Relaxed point defects in Ca2TiSnO6 (P21/c)

Each is one defect in a periodic cell, named by the atoms that it adds and removes. Nearby atoms may have rearranged, and its site needn't be the most stable one. Unless it was free, the lattice is the bulk crystal's, which may come from another functional.

O in place of one Ti atom (Ca16O49Sn8Ti7, charge +2, atomic moments summing to 1.6 μB), loosely relaxed in r2SCAN:
80
Lattice="0 10.8603 0 7.7775 5.4301 -5.5373 -7.7937 5.4301 -5.5872" pbc="T T T"
Ti -0.021 19.047 -11.09
O -0.304 17.427 -9.948
O -0.627 11.8 -9.783
O 0.435 14.552 -9.654
O 0.314 20.109 -9.509
O 1.865 11.379 -8.586
Ca -1.826 13.481 -8.562
Ca -1.895 19.018 -8.637
O 1.866 16.76 -8.49
Ti 0.072 10.857 -8.251
O -1.865 15.8 -8.262
Ti -0.037 16.466 -8.254
O -1.89 10.463 -8.238
Ca 1.876 8.208 -8.108
Ca 1.93 13.632 -7.969
O -3.553 12.551 -7.314
O 4.33 17.949 -7.252
O -3.416 7.069 -7.233
O 4.254 12.527 -7.226
O -0.391 17.878 -7.193
O -0.258 12.399 -7.139
O 0.314 15.125 -6.838
O 0.334 9.699 -6.738
O 3.325 9.77 -6.713
O 3.484 15.218 -6.666
O -4.256 15.285 -6.67
O -4.262 9.829 -6.646
O -5.66 7.4 -5.965
Ca -1.921 16.324 -5.881
Ca 5.877 16.408 -5.902
O 1.803 7.569 -5.775
Ca -1.889 10.969 -5.824
Ca 5.936 10.998 -5.786
O -5.901 13.192 -5.733
O 1.887 13.159 -5.655
Sn 3.748 8.099 -5.591
Sn -3.806 8.166 -5.553
Sn -3.883 13.605 -5.605
Ti 0.017 8.253 -5.511
Ti 0 13.565 -5.539
Sn 3.898 13.586 -5.522
O -1.881 14.024 -5.479
O -7.466 8.614 -5.365
O -1.857 8.686 -5.408
O 5.897 14.056 -5.412
Ca -5.97 5.236 -5.339
Ca 1.872 5.302 -5.316
Ca 1.858 10.866 -5.269
Ca -5.784 10.97 -5.29
O 5.611 8.795 -5.148
O 4.129 6.391 -4.535
O -3.55 11.915 -4.52
O 4.29 11.898 -4.477
O -0.296 11.995 -4.45
O -3.345 6.529 -4.408
O -0.397 6.563 -4.419
O 0.256 3.871 -3.958
O 0.383 9.221 -4.002
O -4.404 9.206 -3.927
O 3.467 9.193 -3.891
O -4.274 14.644 -3.909
O 3.501 14.56 -3.795
Ca -1.862 13.505 -3.092
Ti -0.094 5.556 -2.957
Ca -1.869 8.114 -2.997
O 1.805 5.81 -2.853
O 1.899 11.303 -2.939
Sn -3.872 5.427 -2.794
Sn 3.842 5.423 -2.782
Sn -3.898 10.852 -2.814
Sn 3.909 10.868 -2.791
O -1.91 10.366 -2.737
Ti -0.014 10.929 -2.747
Ca 1.751 2.738 -2.529
O -1.859 4.888 -2.524
Ca 1.855 8.188 -2.481
O -0.361 12.362 -1.758
O -0.316 6.927 -1.61
O 0.278 9.663 -1.216
O 0.376 4.152 -0.728

O in place of one Ti atom (Ca16O49Sn8Ti7, charge -2), loosely relaxed in r2SCAN:
80
Lattice="0 10.8603 0 7.7775 5.4301 -5.5373 -7.7937 5.4301 -5.5872" pbc="T T T"
O -0.461 11.807 -9.891
O -0.364 17.386 -9.907
O 0.306 20.053 -9.505
O 0.354 14.748 -9.228
Ca -1.681 13.529 -8.735
O 1.87 11.334 -8.642
Ca -1.822 18.92 -8.623
O 1.919 16.819 -8.465
Ti -0.044 10.885 -8.424
Ti -0.013 16.28 -8.375
Sn -3.879 10.888 -8.32
Sn -3.886 16.254 -8.308
Ca 1.833 8.216 -8.072
O -1.891 10.317 -8.141
O -1.903 15.771 -8.125
Ca 1.889 13.594 -8.042
O -3.456 12.623 -7.316
O -3.365 7.065 -7.243
O -0.281 12.423 -7.178
O 4.219 12.517 -7.221
O -0.33 7.02 -7.117
O 4.479 7.058 -7.149
O 0.37 9.687 -6.71
O 3.375 9.789 -6.689
O 0.312 15.169 -6.594
O -4.405 15.273 -6.575
O 3.5 15.284 -6.588
O -4.117 9.992 -6.532
Ca -1.871 10.938 -5.865
Ca 5.855 11.226 -5.896
Ca 5.935 16.335 -5.877
Ca -1.848 16.358 -5.85
O -5.772 7.907 -5.842
O 1.905 7.574 -5.734
O -5.897 12.928 -5.702
O 1.88 13.119 -5.665
Ca -6.274 5.777 -5.576
Sn 3.841 8.147 -5.562
Sn -3.834 8.179 -5.595
Ti 0.014 8.205 -5.616
Ti -7.694 13.589 -5.554
Sn -3.924 13.56 -5.565
Ti -0.028 13.622 -5.587
Sn 3.869 13.603 -5.5
O -1.844 8.651 -5.382
O -1.883 14.036 -5.436
O 5.89 13.979 -5.39
O 5.804 9.021 -5.302
Ca 1.875 10.828 -5.257
Ca 1.853 5.341 -5.227
Ca -6.031 10.442 -5.239
O -3.379 6.535 -4.449
O -0.323 6.519 -4.388
O 4.353 6.501 -4.445
O -0.291 11.923 -4.432
O 4.242 11.904 -4.429
O -3.345 11.96 -4.416
O 0.403 9.174 -3.974
O 0.253 3.8 -3.873
O 3.493 9.179 -3.866
O 3.441 3.764 -3.786
O -4.288 9.194 -3.84
O -4.188 14.495 -3.793
Ca -1.904 8.045 -3.079
Ca -1.831 13.512 -3.067
Sn -3.948 5.414 -2.86
Ti -0.091 5.505 -2.868
Ti -0.05 10.821 -2.883
O 1.923 11.267 -2.909
O 1.857 5.824 -2.838
Sn -3.88 10.879 -2.789
O -1.935 4.99 -2.67
O -1.896 10.278 -2.669
Ca 1.712 2.672 -2.476
Ca 1.872 8.177 -2.468
O -0.327 6.983 -1.65
O -0.218 12.157 -1.719
O 0.332 9.573 -1.168
O -0.036 4.402 -1.002
O -0.882 3.241 -0.741

O in place of one Ti atom (Ca16O49Sn8Ti7, charge -4), loosely relaxed in r2SCAN:
80
Lattice="0 10.8603 0 7.7775 5.4301 -5.5373 -7.7937 5.4301 -5.5872" pbc="T T T"
O -0.344 17.425 -9.928
O -0.319 11.767 -9.829
O 0.363 20.05 -9.485
O 0.341 14.774 -9.317
Ca -1.584 13.46 -8.735
Ca -1.821 18.924 -8.633
O 1.92 11.325 -8.49
Ti -0.002 10.828 -8.351
Ti -0.025 16.256 -8.379
O 1.885 16.784 -8.439
Sn 3.89 16.277 -8.308
Ca 1.881 8.191 -8.058
O -1.894 10.313 -8.13
Ca 1.869 13.609 -8.069
O -1.918 15.733 -8.143
O -3.394 12.575 -7.31
O -3.35 17.9 -7.263
O 4.237 7.092 -7.224
O 4.293 12.541 -7.227
O -0.373 7.001 -7.142
O -0.271 12.392 -7.14
O 0.353 9.652 -6.714
O 3.359 9.744 -6.707
O 0.278 15.126 -6.657
O -4.248 9.897 -6.634
O -4.364 15.249 -6.643
O 3.417 15.203 -6.64
O 6.317 8.29 -6.002
Ca -1.884 10.932 -5.869
Ca 6.124 10.904 -5.873
Ca -1.84 16.321 -5.851
Ca 6.087 16.633 -5.902
O 1.837 7.55 -5.752
O -5.751 7.664 -5.736
O -5.893 13.003 -5.734
O 1.903 13.092 -5.695
Sn -3.851 8.136 -5.603
Ti -0.03 8.123 -5.581
Ti -7.773 13.637 -5.591
Sn -3.901 13.556 -5.588
Sn 3.739 8.12 -5.509
Ti 0.001 13.577 -5.54
Sn 3.92 13.58 -5.508
O -1.898 8.673 -5.408
O -1.883 14.021 -5.373
O 5.915 14.129 -5.367
Ca 1.813 5.31 -5.301
Ca -6.017 5.532 -5.326
Ca 1.824 10.798 -5.298
Ca -5.948 10.609 -5.216
O 5.461 9.018 -4.998
O 4.4 6.481 -4.48
O -3.468 11.896 -4.471
O -0.299 11.918 -4.485
O 4.395 11.88 -4.481
O -3.376 6.492 -4.443
O -0.352 6.584 -4.436
O 0.32 9.227 -3.981
O -4.294 9.192 -3.87
O 3.202 9.25 -3.887
O -4.252 14.593 -3.876
O 0.317 14.706 -3.943
O 3.433 3.733 -3.805
O 1.949 6.028 -3.081
Ca -1.866 8.064 -3.096
O 1.912 11.374 -2.954
Ti 0.004 10.888 -2.857
Ca -1.864 13.578 -2.933
Sn -3.874 5.424 -2.788
Sn 3.915 5.446 -2.787
Ti 0.067 5.476 -2.777
Sn 3.896 10.834 -2.787
O -1.868 4.999 -2.628
O -1.895 10.332 -2.633
Ca 1.793 8.237 -2.454
Ca 1.655 2.767 -2.285
O -0.267 12.342 -1.866
O -0.32 7.12 -1.651
O 0.483 4.597 -1.295
O 0.363 9.721 -1.14

O in place of one Ti atom (Ca16O49Sn8Ti7, charge -6), loosely relaxed in r2SCAN:
80
Lattice="0 10.8603 0 7.7775 5.4301 -5.5373 -7.7937 5.4301 -5.5872" pbc="T T T"
O 0.146 14.474 -10.953
O -0.34 11.657 -9.931
O -0.314 17.428 -9.948
O 0.258 20.027 -9.423
Ca -1.082 13.666 -9.249
O 0.742 14.871 -8.739
Ca -1.842 18.935 -8.673
O 1.9 11.154 -8.487
Ti -0.085 10.792 -8.399
O 1.927 17.007 -8.391
O -1.849 15.75 -8.292
Ti 0.03 16.378 -8.218
O -1.964 10.308 -8.121
Ca 2.129 13.364 -8.136
Ca 1.844 8.344 -8.02
O -3.526 12.499 -7.337
O 4.222 12.531 -7.259
O -3.237 17.831 -7.251
O -0.296 12.48 -7.22
O 4.255 17.925 -7.245
O -0.396 7.101 -7.131
O 0.277 9.748 -6.657
O 3.272 9.739 -6.69
O -4.406 9.779 -6.663
O 3.435 15.13 -6.721
O -4.275 15.255 -6.658
O 0.15 15.325 -6.397
Ca -1.863 10.984 -5.905
Ca -1.903 16.291 -5.882
Ca 5.951 16.51 -5.917
O 1.795 7.613 -5.758
Ca 6.353 10.566 -5.818
O -5.938 13.113 -5.757
O 1.873 13.104 -5.771
Sn -3.924 13.515 -5.652
O -5.596 7.281 -5.606
Sn -3.837 8.074 -5.638
Ti -0.057 8.193 -5.558
Ti -0.015 13.593 -5.629
Sn 3.73 8.096 -5.48
Sn 3.897 13.535 -5.505
Ca 1.957 5.335 -5.38
O 5.552 8.593 -5.428
O -1.934 8.732 -5.43
O -1.928 13.992 -5.413
O 5.856 14.152 -5.35
Ca -5.999 5.224 -5.254
Ca 1.794 10.828 -5.253
Ca -6.049 10.575 -5.099
O 4.195 6.28 -4.594
O 4.357 11.819 -4.529
O -3.46 11.896 -4.51
O -0.319 11.958 -4.483
O -3.281 6.492 -4.355
O -0.462 6.662 -4.441
O 0.294 9.27 -3.967
O 0.29 3.772 -3.856
O -4.264 9.196 -3.926
O 3.177 9.262 -3.881
O -4.253 14.574 -3.921
O 3.446 14.516 -3.805
O 1.916 6.116 -3.297
Ca -1.942 8.107 -3.11
Ca -1.939 13.466 -3.111
Ti 0.02 5.437 -2.997
O 1.873 11.408 -2.889
Sn 3.799 5.393 -2.799
Sn 3.902 10.837 -2.809
Sn -3.92 10.861 -2.809
Ti 0.008 10.914 -2.792
Sn -3.833 5.355 -2.749
O -1.936 10.327 -2.68
O -1.87 4.854 -2.572
Ca 1.744 8.213 -2.48
O -0.513 12.328 -1.81
Ca 1.212 2.873 -1.691
O -0.458 7.24 -1.649
O 0.692 5.093 -1.458
O 0.31 9.753 -1.163
Ti -0.076 8.096 -0.068

O in place of one Ti atom (Ca16O49Sn8Ti7, charge +1, atomic moments summing to 2.5 μB), loosely relaxed in r2SCAN:
80
Lattice="0 10.8603 0 7.7775 5.4301 -5.5373 -7.7937 5.4301 -5.5872" pbc="T T T"
O 0.218 14.132 -10.933
O -0.315 17.433 -9.95
O -0.428 11.866 -9.848
O 0.412 14.628 -9.67
O 0.278 20.099 -9.52
Ca -1.897 18.996 -8.651
Ca -1.819 13.468 -8.616
O 1.888 11.311 -8.523
O 1.871 16.806 -8.474
Ti -0.053 10.898 -8.415
Sn 3.892 10.845 -8.314
O -1.871 15.798 -8.252
Sn 3.888 16.29 -8.324
Ti -0.029 16.468 -8.251
Ca 1.844 8.274 -8.083
O -1.928 10.361 -8.115
Ca 1.894 13.58 -8.011
O -3.557 12.554 -7.316
O -3.414 7.054 -7.216
O 4.383 7.075 -7.222
O -0.304 12.416 -7.154
O 4.278 12.507 -7.202
O -0.413 17.868 -7.182
O 0.318 15.124 -6.851
O 0.33 9.671 -6.706
O 3.336 9.743 -6.693
O 3.446 15.212 -6.674
O -4.276 15.28 -6.669
O -4.325 9.809 -6.631
O -5.598 7.347 -6.017
Ca -1.92 16.331 -5.87
Ca 5.98 16.459 -5.862
O 1.815 7.532 -5.757
Ca -1.865 10.938 -5.835
Ca 5.914 11.022 -5.805
O -5.905 13.193 -5.726
O 1.878 13.155 -5.674
Sn 3.754 8.079 -5.582
Ti -0.019 13.534 -5.589
Sn -3.882 13.593 -5.605
Sn -3.806 8.174 -5.532
Ti 0.024 8.283 -5.536
Sn 3.89 13.599 -5.533
Ti 7.763 13.6 -5.532
O -1.889 14.036 -5.477
O -1.861 8.675 -5.362
O 5.889 14.072 -5.429
Ca -5.991 5.252 -5.296
Ca 1.855 5.277 -5.296
Ca 1.837 10.854 -5.318
Ca -5.78 10.965 -5.259
O 5.606 8.831 -5.164
O 4.209 6.403 -4.496
O -3.538 11.905 -4.51
O -0.298 11.994 -4.465
O -3.337 6.535 -4.383
O -0.396 6.541 -4.401
O 4.312 11.933 -4.446
O 0.25 3.869 -3.96
O 0.397 9.216 -3.985
O -4.419 9.214 -3.906
O 3.466 9.185 -3.885
O -4.262 14.627 -3.906
O 3.465 14.571 -3.813
Ca -1.855 13.501 -3.108
Ti -0.09 5.533 -2.959
Ca -1.852 8.108 -2.996
O 1.905 11.314 -2.984
O 1.817 5.809 -2.854
Sn 3.87 5.4 -2.757
Ti -0.003 10.919 -2.761
Sn 3.902 10.858 -2.793
O -1.903 10.363 -2.72
Ca 1.734 2.743 -2.525
O -1.866 4.883 -2.522
Ca 1.862 8.174 -2.485
O -0.326 12.377 -1.796
O -0.321 6.94 -1.599
O 0.292 9.679 -1.212
O 0.372 4.237 -0.762

O in place of one Ti atom (Ca16O49Sn8Ti7, charge -1, atomic moments summing to 0.9 μB), loosely relaxed in r2SCAN:
80
Lattice="0 10.8603 0 7.7775 5.4301 -5.5373 -7.7937 5.4301 -5.5872" pbc="T T T"
O -0.447 11.851 -9.881
O -0.352 17.391 -9.914
O 0.298 20.077 -9.527
O 0.344 14.772 -9.254
Ca -1.701 13.525 -8.676
O 1.88 11.313 -8.614
Ca -1.842 18.925 -8.626
Ti -0.04 10.893 -8.431
Ti -0.014 16.287 -8.368
O 1.922 16.83 -8.448
Sn -3.88 10.882 -8.322
Sn -3.891 16.258 -8.315
Sn 3.902 16.317 -8.314
Ca 1.817 8.231 -8.087
O -1.887 10.33 -8.148
Ca 1.878 13.592 -8.072
O -1.908 15.786 -8.138
O -3.461 12.614 -7.311
O -3.405 7.078 -7.247
O -0.279 12.427 -7.166
O 4.226 12.514 -7.223
O -0.354 7.032 -7.117
O 4.5 7.08 -7.145
O 0.372 9.691 -6.712
O 3.422 9.791 -6.654
O 0.304 15.17 -6.609
O -4.405 15.272 -6.586
O 3.508 15.288 -6.593
O -4.145 9.976 -6.545
Ca -1.873 10.94 -5.865
Ca 5.841 11.251 -5.875
Ca 5.954 16.325 -5.859
Ca -1.87 16.361 -5.866
O -5.801 7.908 -5.829
O 1.883 7.563 -5.736
O -5.893 12.935 -5.702
O 1.878 13.135 -5.672
Ca -6.243 5.751 -5.558
Sn 3.805 8.122 -5.554
Sn -3.85 8.185 -5.587
Ti 0.001 8.221 -5.634
Ti -7.698 13.587 -5.555
Sn -3.929 13.57 -5.566
Ti -0.021 13.618 -5.602
Sn 3.865 13.611 -5.51
O -1.887 14.039 -5.45
O -1.855 8.652 -5.376
O 5.89 13.959 -5.408
O 5.876 9.001 -5.287
Ca 1.863 10.842 -5.273
Ca 1.857 5.322 -5.247
Ca -5.981 10.533 -5.207
O -3.383 6.536 -4.443
O -0.338 6.516 -4.394
O 4.353 6.494 -4.449
O -0.296 11.933 -4.431
O 4.23 11.912 -4.431
O -3.369 11.953 -4.428
O 0.389 9.178 -3.972
O 0.257 3.803 -3.862
O 3.545 9.154 -3.855
O 3.46 3.766 -3.795
O -4.289 9.206 -3.84
O -4.188 14.502 -3.793
Ca -1.883 8.062 -3.061
Ca -1.835 13.486 -3.128
Ti -0.083 5.51 -2.921
Ti -0.038 10.823 -2.881
O 1.92 11.246 -2.924
Sn -3.927 5.405 -2.849
O 1.854 5.816 -2.847
O -1.892 10.3 -2.66
O -1.91 4.962 -2.617
Ca 1.766 2.661 -2.494
Ca 1.876 8.182 -2.473
O -0.209 12.177 -1.713
O -0.313 6.925 -1.623
O 0.328 9.567 -1.179
O -0.035 4.238 -0.914
O -0.965 3.254 -0.776

O in place of one Ti atom (Ca16O49Sn8Ti7, charge -3, atomic moments summing to 0.9 μB), loosely relaxed in r2SCAN:
80
Lattice="0 10.8603 0 7.7775 5.4301 -5.5373 -7.7937 5.4301 -5.5872" pbc="T T T"
O -0.347 17.415 -9.932
O -0.353 11.793 -9.837
O 0.342 20.064 -9.502
O 0.328 14.766 -9.306
Ca -1.655 13.472 -8.674
Ca -1.828 18.921 -8.627
O 1.912 11.313 -8.492
Ti -0.023 10.841 -8.364
Sn -3.89 10.883 -8.356
Ti -0.029 16.261 -8.385
O 1.907 16.802 -8.447
Sn -3.903 16.281 -8.342
Sn 3.903 16.301 -8.301
O -1.925 15.747 -8.169
Ca 1.833 8.204 -8.066
O -1.902 10.315 -8.138
Ca 1.854 13.601 -8.099
O -3.413 12.571 -7.285
O -0.289 12.396 -7.152
O 4.316 12.509 -7.193
O -3.354 17.911 -7.241
O -0.364 7.003 -7.147
O 4.404 7.089 -7.15
O 0.352 9.652 -6.72
O 3.394 9.751 -6.669
O 0.275 15.132 -6.668
O -4.234 9.917 -6.604
O -4.38 15.253 -6.627
O 3.449 15.255 -6.61
O 6.408 8.299 -6.062
Ca -1.889 10.928 -5.865
Ca 5.98 11.135 -5.909
Ca -1.842 16.34 -5.853
Ca 6.065 16.481 -5.883
O 1.854 7.531 -5.769
O -5.766 7.704 -5.727
O -5.895 12.985 -5.724
O 1.893 13.107 -5.724
Ti -0.036 8.126 -5.579
Sn -3.857 8.15 -5.587
Ti -7.743 13.625 -5.586
Sn -3.912 13.559 -5.575
Ti -0.009 13.586 -5.571
Sn 3.735 8.114 -5.507
Sn 3.888 13.602 -5.507
O -1.89 8.665 -5.401
O -1.89 14.039 -5.412
O 5.905 14.076 -5.374
Ca 1.778 5.302 -5.282
Ca -6.052 5.569 -5.349
Ca 1.822 10.818 -5.308
Ca -6.002 10.568 -5.231
O 5.64 9.016 -5.136
O -0.3 11.922 -4.485
O -3.387 6.497 -4.434
O 4.459 6.542 -4.434
O -0.345 6.573 -4.431
O -3.398 11.945 -4.421
O 4.341 11.911 -4.448
O 0.361 9.216 -3.993
O 3.337 9.218 -3.874
O 0.301 14.691 -3.95
O 3.424 3.757 -3.804
O -4.279 9.2 -3.846
O -4.257 14.569 -3.849
Ca -1.873 8.049 -3.096
Ca -1.833 13.547 -3.055
O 1.936 6.007 -3.05
O 1.912 11.337 -2.956
Ti -0.01 10.867 -2.872
Sn -3.887 5.41 -2.795
Ti 0.038 5.453 -2.764
O -1.883 4.975 -2.628
O -1.886 10.308 -2.645
Ca 1.813 8.23 -2.459
Ca 1.651 2.75 -2.304
O -0.27 12.304 -1.857
O -0.319 7.096 -1.655
O 0.405 4.525 -1.282
O 0.356 9.694 -1.142

O in place of one Ti atom (Ca16O49Sn8Ti7, charge -5, atomic moments summing to 0.9 μB), loosely relaxed in r2SCAN:
80
Lattice="0 10.8603 0 7.7775 5.4301 -5.5373 -7.7937 5.4301 -5.5872" pbc="T T T"
O 0.065 15.396 -10.075
O -0.393 11.794 -9.852
O -0.433 17.673 -9.922
O 0.338 20.134 -9.509
Ca -1.71 13.455 -8.843
Ca -1.822 18.947 -8.624
O 1.908 11.252 -8.499
O 0.333 14.281 -8.517
O 1.873 16.769 -8.515
Ti -0.038 10.827 -8.401
Ti 0.008 16.126 -8.366
O -1.936 15.73 -8.217
Ca 1.804 8.19 -8.099
O -1.933 10.317 -8.145
Ca 2.234 13.437 -8.139
O -3.472 12.571 -7.366
O 4.282 12.532 -7.266
O -3.343 17.884 -7.294
O 4.288 17.937 -7.299
O -0.357 17.859 -7.175
O -0.39 12.326 -7.073
O 0.308 9.642 -6.734
O -4.255 9.821 -6.692
O 3.303 9.75 -6.702
O 3.4 15.169 -6.714
O -4.364 15.292 -6.659
O 0.19 15.312 -6.441
Ca -1.857 10.882 -5.852
Ca -1.84 16.339 -5.89
Ca 6.018 16.612 -5.917
O 1.867 7.566 -5.779
O -5.918 13.09 -5.782
O 1.877 13.091 -5.775
O -5.74 7.563 -5.729
Ca 6.167 10.697 -5.743
Ti -0.018 13.572 -5.668
Sn -3.856 8.09 -5.634
Ti -0.016 8.088 -5.619
Sn 3.807 8.122 -5.562
Sn -3.917 13.581 -5.646
Ti 7.698 13.573 -5.561
Sn 3.912 13.566 -5.53
O -1.9 8.615 -5.45
O 5.708 8.553 -5.418
Ca -5.835 10.779 -5.353
O -1.927 14.046 -5.42
O 5.85 14.238 -5.401
Ca 1.885 5.322 -5.266
Ca -6.067 5.438 -5.326
Ca 1.759 10.79 -5.315
O 4.23 6.346 -4.567
O -3.517 11.889 -4.56
O 4.371 11.853 -4.532
O -0.337 11.978 -4.452
O -3.361 6.484 -4.408
O -0.361 6.6 -4.41
O -4.242 9.225 -3.964
O 0.309 9.26 -4.017
O 3.291 9.209 -3.9
O -4.276 14.562 -3.897
O 0.287 14.677 -3.918
O 3.384 14.544 -3.825
O 1.914 6.016 -3.051
Ca -1.843 8.065 -3.117
Ca -1.84 13.501 -3.106
O 1.904 11.377 -2.993
Sn -3.859 5.357 -2.784
Ti 0.028 5.379 -2.818
Sn 3.878 5.413 -2.811
Sn 3.887 10.835 -2.817
Sn -3.905 10.854 -2.825
Ti -0.013 10.9 -2.817
O -1.917 10.344 -2.7
O -1.89 4.892 -2.566
Ca 1.752 8.227 -2.509
Ca 1.63 2.742 -2.278
O -0.349 12.369 -1.819
O -0.374 7.09 -1.617
O 0.526 4.532 -1.361
O 0.318 9.759 -1.218

O in place of one Sn atom (Ca16O49Sn7Ti8, charge +2, atomic moments summing to 1.7 μB), loosely relaxed in r2SCAN:
80
Lattice="0 10.8603 0 7.7775 5.4301 -5.5373 -7.7937 5.4301 -5.5872" pbc="T T T"
O -0.176 12.127 -10.001
O -0.319 17.478 -9.939
O 0.337 14.768 -9.571
O 0.294 20.197 -9.586
Ca -1.858 13.496 -8.583
Ca -1.858 18.985 -8.636
O 1.88 11.307 -8.448
O 1.847 16.784 -8.436
O -1.879 10.455 -8.31
Ti 0.013 10.792 -8.332
Sn 3.882 10.822 -8.284
Ti -0.029 16.262 -8.348
Sn 3.883 16.376 -8.274
O -1.939 15.853 -8.211
Ca 1.809 8.207 -8.113
Ca 1.753 13.57 -8.056
O 4.306 7.18 -7.251
O -3.479 12.504 -7.245
O -0.409 7 -7.143
O -3.544 7.195 -7.118
O -0.302 12.413 -7.143
O 4.278 12.467 -7.131
O 0.316 9.665 -6.844
O 0.259 15.125 -6.8
O 3.427 15.22 -6.665
O -4.268 15.31 -6.623
O 3.468 9.85 -6.547
O -4.107 10.081 -6.545
O -5.544 7.516 -6.106
O -4.211 7.822 -6.075
Ca -1.925 10.946 -5.861
Ca 5.87 11.018 -5.789
O -5.923 13.103 -5.772
Ca -1.93 16.35 -5.8
O 1.878 7.63 -5.716
Ca 6.053 16.31 -5.731
Ti 0.026 8.027 -5.587
Sn 3.858 8.139 -5.55
Ti 7.634 8.224 -5.575
O 1.854 13.166 -5.614
Sn -3.94 13.576 -5.575
Ti -0.079 13.559 -5.586
Sn 3.871 13.587 -5.521
O -1.931 14.027 -5.452
O 5.892 8.684 -5.396
Ca 1.708 10.853 -5.397
O 5.885 14.037 -5.393
Ca -5.895 5.342 -5.259
Ca 1.76 5.318 -5.33
O -1.748 8.763 -5.286
Ca -5.922 10.805 -5.272
O 4.374 6.477 -4.515
O -3.538 11.898 -4.478
O -3.404 6.419 -4.378
O -0.324 6.579 -4.384
O -0.341 12.058 -4.363
O 4.342 11.991 -4.306
O 0.214 9.32 -4.052
O 0.222 3.92 -4.006
O -4.323 14.588 -3.863
O 3.5 3.73 -3.783
O 3.507 9.04 -3.787
O -4.249 9.142 -3.644
Ca -2.064 8.033 -3.144
Ca -1.865 13.523 -3.09
O 1.878 5.902 -2.982
O 1.869 11.235 -3.025
Ti -0.018 5.411 -2.767
Sn 3.879 5.468 -2.844
Ti -0.052 10.825 -2.759
Sn 3.833 10.751 -2.817
Ca 1.689 13.531 -2.779
Ca 1.724 8.165 -2.55
O -1.895 10.435 -2.578
O -1.861 4.92 -2.548
O -0.256 1.609 -1.592
O -0.341 7.005 -1.614
O 0.446 4.248 -1.206
O 0.331 9.733 -1.216
Ti -0.015 8.108 -0.032

O in place of one Sn atom (Ca16O49Sn7Ti8, charge +4, atomic moments summing to 1.7 μB), loosely relaxed in r2SCAN:
80
Lattice="0 10.8603 0 7.7775 5.4301 -5.5373 -7.7937 5.4301 -5.5872" pbc="T T T"
O -0.217 12.147 -9.969
O -0.33 17.457 -9.905
O 0.32 14.761 -9.565
O 0.263 20.209 -9.641
Ca -1.85 19 -8.685
Ca -1.836 13.448 -8.561
O 1.888 11.355 -8.51
O 1.848 16.677 -8.469
O -1.879 10.477 -8.374
Ti -0.069 16.254 -8.411
Ti 0.032 10.821 -8.291
Sn 3.84 10.845 -8.27
O -1.923 15.746 -8.258
Ca 1.831 8.16 -8.234
Sn 3.897 16.414 -8.24
Ca 1.722 13.618 -8.022
O -3.66 18.048 -7.557
O 4.181 7.334 -7.398
O -3.544 12.504 -7.273
O 4.3 12.468 -7.182
O -0.5 17.816 -7.167
O -0.309 12.347 -7.111
O 0.33 9.604 -6.898
O 3.356 15.129 -6.806
O -4.096 9.974 -6.67
O 0.204 15.087 -6.739
O -4.221 15.299 -6.614
O 3.476 9.903 -6.533
Ca -1.933 11.005 -5.887
O 1.88 7.578 -5.801
Ca 5.877 11.034 -5.819
Ca -1.895 16.227 -5.845
Ti 0.078 7.889 -5.688
O -5.912 13.107 -5.704
O 1.845 13.095 -5.666
O -5.444 7.657 -5.552
Sn 3.855 8.162 -5.595
Sn -3.923 13.557 -5.559
Sn 3.842 13.573 -5.561
Ca 6.122 16.238 -5.617
Ti 7.633 8.248 -5.491
Ti -0.019 13.573 -5.525
O 5.874 13.961 -5.473
O 5.883 8.696 -5.441
Ca 1.704 10.812 -5.359
O -1.93 13.941 -5.373
Ca 1.812 5.249 -5.336
Ca -5.948 5.327 -5.328
Ca -5.888 10.785 -5.316
O -4.157 7.991 -5.053
O -1.211 9.095 -4.784
O 4.371 6.486 -4.607
O -0.305 6.533 -4.458
O -3.43 6.718 -4.514
O -3.668 11.767 -4.544
O -0.382 11.997 -4.318
O 4.305 11.991 -4.344
O 0.092 9.305 -4.083
O -4.356 3.871 -3.952
O -4.317 8.868 -3.93
O 3.389 9.082 -3.861
O 0.297 14.691 -3.95
O 3.426 14.691 -3.935
O 1.885 5.918 -2.996
O 1.826 11.181 -2.976
Ca -1.765 13.599 -3.004
Sn 3.902 5.497 -2.918
Ti 0.045 5.406 -2.773
Ca -1.878 8.125 -2.833
Sn 3.86 10.736 -2.819
O -1.91 5.036 -2.738
Ti -0.039 10.996 -2.712
Ca 1.949 2.723 -2.498
Ca 1.783 8.166 -2.479
O -1.927 10.494 -2.468
O -0.273 6.939 -1.601
O -0.135 1.6 -1.529
O 0.409 4.236 -1.218
O 0.294 9.651 -1.244
Ti 0.015 8.137 -0.024
